Relaxed surfaces of InAgSi2O6 (C2/c)

Miller indices refer to the conventional cell with roughly a = 9.9 Å, b = 9.2 Å, c = 5.4 Å, beta = 107.0°. A slab's termination, or an adsorbate's site, needn't be the most stable one. Unless it was free, the lattice is the bulk crystal's, which may come from another functional.

A (110) slab (4 Ag, 4 In, 24 O and 8 Si atoms), relaxed in r2SCAN:
40
Lattice="5.3868 0 0 1.4535 6.6612 0 0 0 29.0018" pbc="T T F"
O 1.632 6.6 7.435
Ag 0.461 1.993 7.914
Si 1.736 5.49 8.549
O 5.825 4.402 8.557
O 3.088 4.549 8.562
Si 4.429 4.261 9.452
O 4.428 2.75 10.021
O 1.692 6.27 10.017
In 4.034 0.806 10.598
O 4.468 5.454 10.604
O 2.22 1.303 11.535
In 2.765 5.945 11.84
O 1.992 3.995 11.992
O 4.933 0.381 12.528
Si 2.218 2.537 12.606
Ag 5.401 4.665 13
O 3.671 2.5 13.395
Si 4.922 1.471 13.743
O 0.971 2.268 13.657
O 3.598 5.952 13.782
O 4.696 0.903 15.219
O 1.936 4.587 15.345
Si 3.372 5.384 15.258
O 4.623 4.355 15.607
Ag 2.893 2.19 16.001
Si 6.076 4.318 16.395
O 3.361 6.474 16.474
O 0.915 2.86 17.009
In 5.529 0.91 17.161
O 6.074 5.552 17.467
O 3.826 1.401 18.398
In 4.26 6.049 18.404
O 1.215 0.585 18.985
O 3.866 4.105 18.981
Si 3.864 2.594 19.55
O 5.206 2.306 20.439
O 2.469 2.453 20.445
Si 1.171 1.365 20.453
Ag 2.446 4.862 21.087
O 1.275 0.255 21.567

A (11-1) slab (6 Ag, 6 In, 36 O and 12 Si atoms), relaxed in r2SCAN with the first 20 atoms held:
60
Lattice="6.8179 0 0 -0.6492 7.7085 0 0 0 27.6203" pbc="T T F"
O 5.917 6.341 11.746
Ag 1.542 5.522 11.771
Si 4.848 5.171 12.147
O 2.04 3.04 12.332
O 5.467 3.874 12.845
O 1.827 7.653 12.912
O 3.721 5.862 13.135
In 0.397 0.115 13.166
O 5.072 0.695 13.357
Si 3.209 7.349 13.655
Si 1.811 3.012 13.966
O 0.598 1.957 14.263
In 5.272 2.537 14.454
O 1.3 4.499 14.486
O 3.194 2.707 14.708
O -0.447 6.487 14.775
O 2.981 7.321 15.288
Si 0.173 5.189 15.473
Ag 3.478 4.839 15.85
O 5.922 4.019 15.874
Ag 2.652 2.413 7.438
O 0.667 3.84 7.437
O 2.84 0.047 7.839
In 1.3 5.687 8.146
O 3.189 4.837 8.223
O 0.149 1.368 8.467
Si -0.051 2.941 8.591
O 5.758 5.799 8.705
O 5.171 3.265 8.754
Si 4.544 4.757 9.066
Si 3.026 0.241 9.447
In 5.877 7.546 9.838
O 1.224 6.854 9.94
O 0.677 3.501 10.027
O 4.473 0.014 10.079
O 2.597 1.731 10.07
O 4.175 4.758 10.692
Si 1.405 2.386 10.97
Ag 4.72 2.177 11.269
O 0.305 1.276 11.369
O 5.364 1.376 16.251
Ag 0.95 0.475 16.352
Si 4.264 0.266 16.651
O 0.845 5.602 16.928
O 1.197 2.638 17.541
O 3.072 0.921 17.55
O 4.344 6.859 17.593
O 3.796 3.506 17.68
In 5.962 2.815 17.782
Si 2.643 2.411 18.174
Si 0.477 5.603 18.554
O 6.081 4.562 18.915
O -0.151 7.095 18.866
Si 5.071 7.42 19.03
O 5.521 1.284 19.153
O 1.831 5.523 19.397
In 3.72 4.673 19.474
O 2.829 2.605 19.781
Ag 3.017 0.239 20.182
O 4.354 6.52 20.183

A (22-1) slab (8 Ag, 8 In, 48 O and 16 Si atoms), relaxed in r2SCAN with the first 38 atoms held:
80
Lattice="6.8179 0 0 -1.7976 11.314 0 0 0 27.7766" pbc="T T F"
O 4.129 3.956 11.285
O -0.901 5.891 11.532
O 2.448 1.049 11.684
Si 1.162 10.793 11.805
Ag 1.542 5.15 11.883
O 1.827 7.561 12.073
In -0.252 7.819 12.236
O 4.423 8.426 12.179
Si 1.321 2.078 12.31
Si 4.848 4.981 12.369
In 4.623 10.554 12.443
O -0.052 9.947 12.501
O 2.544 10.812 12.607
Ag 4.627 1.909 12.796
Si 3.209 7.58 12.874
O 3.721 6.01 12.996
O 0.252 1.168 13.148
O 2.04 3.103 13.395
O 5.467 4.073 13.53
O -0.447 7.241 14.247
O 2.981 8.211 14.382
O 4.768 10.146 14.629
O 1.3 5.304 14.781
Si 1.811 3.734 14.902
Ag 0.394 9.405 14.981
O 2.476 0.502 15.17
In 0.397 0.76 15.333
O 5.072 1.367 15.276
Si 0.173 6.333 15.408
In 5.272 3.495 15.54
Si 3.699 9.236 15.466
O 0.598 2.888 15.598
O 3.194 3.753 15.704
Ag 3.478 6.164 15.893
Si 3.859 0.521 15.972
O 2.572 10.265 16.093
O 5.922 5.423 16.245
O 0.891 7.358 16.492
O 1.914 5.607 7.358
O -0.162 10.116 8.184
Ag 2.545 0.838 8.485
O 0.46 2.048 8.526
In 1.162 3.994 8.466
O 1.696 8.176 8.483
Si 2.207 6.613 8.611
O 3.03 3.181 8.952
O 5.569 4.32 8.99
Ag 4.44 9.582 8.987
O 3.741 6.761 9.11
Si 0.632 9.196 9.202
In 5.72 6.323 9.466
Si 4.406 3.414 9.719
O 1.127 5.832 9.672
Si -0.181 1.597 9.941
O 5.045 1.932 9.964
O -0.425 8.219 10.047
O 1.417 10.137 10.319
O 6.769 0.084 10.472
O 0.539 2.705 11.038
O 4.481 8.609 16.738
O -1.748 11.23 17.305
O 3.603 1.177 17.458
O 5.445 3.095 17.729
O -0.024 9.382 17.813
Si 5.201 9.717 17.836
O 3.893 5.482 18.104
Si 0.614 7.9 18.058
In -0.7 4.991 18.311
Si 4.389 2.118 18.574
O 1.279 4.553 18.666
Ag 0.58 1.732 18.789
O -0.548 6.994 18.787
O 1.991 8.133 18.824
Si 2.814 4.701 19.165
O 3.324 3.138 19.294
In 3.859 7.32 19.311
O 4.56 9.266 19.25
Ag 2.475 10.476 19.292
O 5.182 1.198 19.592
O 3.107 5.707 20.418

A (100) slab (6 Ag, 6 In, 36 O and 12 Si atoms), relaxed in r2SCAN with the first 24 atoms held:
60
Lattice="5.3868 0 0 0 9.2824 0 0 0 28.7346" pbc="T T F"
Ag 0.107 1.844 11.978
In 2.8 3.636 11.978
In 0.107 5.646 11.978
Ag 2.8 7.438 11.978
O 1.01 3.966 13.129
O 3.704 5.317 13.129
O 1.946 0.122 13.437
O 3.541 2.252 13.375
O 0.848 7.03 13.375
O 4.639 9.161 13.437
Si 3.36 0.782 13.974
Si 0.666 8.501 13.974
Si 1.001 3.86 14.76
Si 3.694 5.423 14.76
O 2.414 4.519 15.297
O 5.108 4.763 15.297
O 0.819 2.389 15.36
O 3.513 6.893 15.36
O 3.35 0.675 15.606
O 0.657 8.607 15.606
In 1.56 1.005 16.756
Ag 4.254 2.797 16.756
Ag 1.56 6.485 16.756
In 4.254 8.277 16.756
Ag 4.467 6.213 7.507
O 2.387 0.956 8.136
O 2.038 6.493 8.218
O 4.938 8.2 8.309
In 1.649 8.448 8.515
O 0.594 4.333 8.578
O 3.331 4.366 8.622
O 4.538 2.112 9.086
Si 1.949 5.134 9.091
Si 4.672 3.697 9.308
Si 3.119 1.385 9.508
Si 4.812 8.237 9.962
O 3.594 0.003 10.299
O 2.235 2.287 10.504
O 4.445 6.778 10.544
O 0.871 8.715 10.482
O 1.86 5.243 10.71
O 4.656 3.966 10.902
O 5.091 0.675 17.832
O 2.5 8.68 18.024
O 2.125 2.354 18.23
O 5.303 7.146 18.191
O 3.49 5.208 18.252
O 0.767 4.638 18.436
Si 4.936 5.686 18.772
Si 1.241 3.256 19.226
Si 5.075 0.945 19.426
O 5.209 2.53 19.649
Si 2.411 8.789 19.643
O 1.029 0.276 20.113
O 3.766 0.308 20.156
In 2.712 5.476 20.22
O 4.809 5.724 20.425
O 2.323 7.431 20.517
O 1.974 3.685 20.598
Ag 5.28 7.71 21.227
